Relaxed structures: I41/a SrWO4(112) on Fd-3m Ge(111)

1 cell of SrWO4(112) on 4 of Ge(111), with [11-1] along [1-21]; the film is strained by +4.7% and −1.7% in the plane and −0.6% along its normal. The learned potential PET-MAD placed the film on the substrate, for up to three pairs of terminations. DFT then relaxed up to 6 Å on each side of the interface, with the rest of the substrate held and the rest of the film rigid, and the same atoms of each slab alone.

The interface (56 Ge, 4 H, 48 O, 12 Sr and 12 W atoms), relaxed in r2SCAN+rVV10:
132
Lattice="0 6.9296 0 -8.0016 0 0 0 0 56" pbc="T T F"
H -5.991 1.156 6.511
H -1.99 1.156 6.511
H -7.991 4.621 6.511
H -3.99 4.621 6.511
Ge -5.992 1.157 8.053
Ge -1.992 1.157 8.053
Ge -7.993 4.622 8.053
Ge -3.992 4.622 8.053
Ge -7.994 2.312 8.832
Ge -3.993 2.312 8.832
Ge -5.993 5.776 8.832
Ge -1.992 5.776 8.832
Ge -7.994 2.311 11.277
Ge -3.993 2.311 11.277
Ge -5.994 5.775 11.277
Ge -1.993 5.775 11.277
Ge -7.995 0.001 12.099
Ge -3.994 0.001 12.099
Ge -5.994 3.465 12.099
Ge -1.994 3.465 12.099
Ge -4.001 0 14.548
Ge 0 0 14.548
Ge -6.001 3.465 14.548
Ge -2 3.465 14.548
Ge -6.001 1.155 15.365
Ge -2 1.155 15.365
Ge -4.001 4.62 15.365
Ge 0 4.62 15.365
Ge -6.001 1.155 17.815
Ge -2 1.155 17.815
Ge -4.001 4.62 17.815
Ge 0 4.62 17.815
Ge -4.001 2.31 18.632
Ge 0 2.31 18.632
Ge -6.001 5.775 18.632
Ge -2 5.775 18.632
Ge -4.001 2.31 21.082
Ge 0 2.31 21.082
Ge -6.001 5.775 21.082
Ge -2 5.775 21.082
Ge -4.001 0 21.898
Ge 0 0 21.898
Ge -6.001 3.465 21.898
Ge -2 3.465 21.898
Ge -0.012 0.004 24.347
Ge -5.991 3.463 24.348
Ge -4.003 0.016 24.351
Ge -1.986 3.453 24.361
Ge -3.995 4.63 25.147
Ge -6.017 1.145 25.173
Ge -2.003 1.144 25.202
Ge -7.975 4.623 25.16
Ge -0.117 4.506 27.637
Ge -3.883 4.646 27.629
Ge -1.909 1.049 27.654
Ge -6.157 1.181 27.669
Ge -6.038 5.693 28.017
Ge -3.995 2.244 28.197
Ge -0.089 2.299 28.739
Ge -1.955 5.74 28.696
O -4.029 2.424 30.084
O -4.379 6.51 31.125
O -6.081 4.18 31.29
O -7.314 6.786 31.598
W -3.778 2.318 31.849
Sr -7.631 2.32 31.927
W -5.819 5.822 31.897
Sr -1.855 5.902 31.879
O -2.28 1.381 32.103
O -3.34 3.928 32.467
O -5.247 1.763 32.717
O -0.244 4.434 33.286
O -5.488 5.77 33.666
O -0.357 1.545 34.235
O -2.215 6.269 34.389
O -3.302 1.95 34.803
W -1.838 0.954 35.05
W -7.88 4.381 35.037
Sr -3.865 4.398 35.028
Sr -5.842 0.918 35.071
O -6.41 3.389 35.262
O -7.538 6 35.709
O -1.331 3.752 35.876
O -4.247 6.482 36.476
O -1.527 0.878 36.807
O -4.436 3.573 37.393
O -6.217 1.368 37.565
O -7.357 3.988 38.015
W -5.89 2.982 38.244
Sr -1.885 2.964 38.244
Sr -7.888 6.438 38.23
W -3.883 6.418 38.231
O -2.414 5.416 38.465
O -3.553 1.103 38.906
O -5.337 5.834 39.088
O -0.246 1.591 39.667
O -5.528 2.917 39.998
O -0.435 5.612 40.584
O -2.216 3.406 40.756
O -3.356 6.026 41.206
W -7.884 1.527 41.422
Sr -3.887 1.547 41.422
Sr -5.885 5.002 41.435
W -1.889 5.02 41.435
O -6.415 0.525 41.657
O -7.554 3.142 42.097
O -1.337 0.943 42.279
O -4.247 3.63 42.859
O -1.527 4.955 43.189
O -4.436 0.721 43.776
O -6.237 5.424 43.957
O -7.352 1.106 44.432
W -5.882 0.108 44.633
Sr -7.955 3.584 44.61
W -3.948 3.552 44.614
Sr -1.881 0.098 44.652
O -2.489 2.555 44.857
O -3.553 5.155 45.288
O -5.444 2.965 45.404
O -0.216 5.659 46.041
O -5.482 0.07 46.377
O -0.529 2.793 46.989
O -2.451 0.548 47.103
O -3.601 3.112 47.623
Sr -6.173 2.216 47.659
Sr -3.856 5.523 47.746
W -2.05 2.167 47.782
W -7.922 5.606 47.82
O -6.435 4.623 48.179
O -7.541 0.301 48.396
O -1.429 5.052 48.569
O -1.804 1.942 49.464

The strained slab of I41/a SrWO4(112) alone (48 O, 12 Sr and 12 W atoms), relaxed in r2SCAN+rVV10:
72
Lattice="0 6.9296 0 -8.0016 0 0 0 0 33.6" pbc="T T F"
O -3.959 2.558 7.184
O -4.345 6.399 8.071
O -6.212 4.211 8.246
O -7.321 6.825 8.463
W -5.844 5.834 8.829
W -3.724 2.345 8.868
Sr -1.917 5.921 8.893
O -2.175 1.395 9.033
Sr -7.599 2.301 8.965
O -3.318 3.97 9.533
O -5.252 1.726 9.659
O -0.275 4.451 10.254
O -5.551 5.779 10.606
O -0.319 1.557 11.224
O -2.21 6.292 11.35
O -3.28 1.965 11.76
Sr -5.818 0.933 12.026
W -1.818 0.974 12.017
W -7.882 4.403 12.001
Sr -3.883 4.417 11.989
O -6.41 3.41 12.213
O -7.544 6.021 12.678
O -1.323 3.764 12.847
O -4.245 6.495 13.444
O -1.525 0.891 13.775
O -4.434 3.586 14.361
O -6.215 1.38 14.533
O -7.355 4 14.983
W -5.888 2.994 15.212
Sr -1.883 2.976 15.212
W -3.881 6.43 15.199
Sr -7.886 6.451 15.199
O -2.413 5.429 15.433
O -3.552 1.116 15.874
O -5.335 5.847 16.056
O -0.244 1.604 16.636
O -5.526 2.929 16.966
O -0.433 5.625 17.553
O -2.215 3.419 17.724
O -3.354 6.039 18.174
W -7.882 1.539 18.39
Sr -3.885 1.56 18.39
Sr -5.883 5.015 18.403
W -1.888 5.033 18.403
O -6.413 0.538 18.625
O -7.552 3.154 19.065
O -1.335 0.956 19.248
O -4.245 3.642 19.827
O -1.525 4.968 20.157
O -4.434 0.733 20.744
O -6.235 5.437 20.925
O -7.35 1.119 21.4
W -5.881 0.121 21.601
Sr -1.879 0.11 21.62
Sr -7.953 3.596 21.578
W -3.946 3.564 21.582
O -2.487 2.568 21.826
O -3.551 5.168 22.256
O -5.443 2.977 22.372
O -0.214 5.671 23.009
O -5.48 0.083 23.345
O -0.527 2.805 23.957
O -2.45 0.56 24.071
Sr -6.171 2.228 24.627
O -3.599 3.125 24.591
Sr -3.854 5.535 24.715
W -2.048 2.18 24.751
W -7.92 5.619 24.788
O -6.433 4.636 25.147
O -7.54 0.314 25.364
O -1.427 5.064 25.538
O -1.803 1.955 26.432
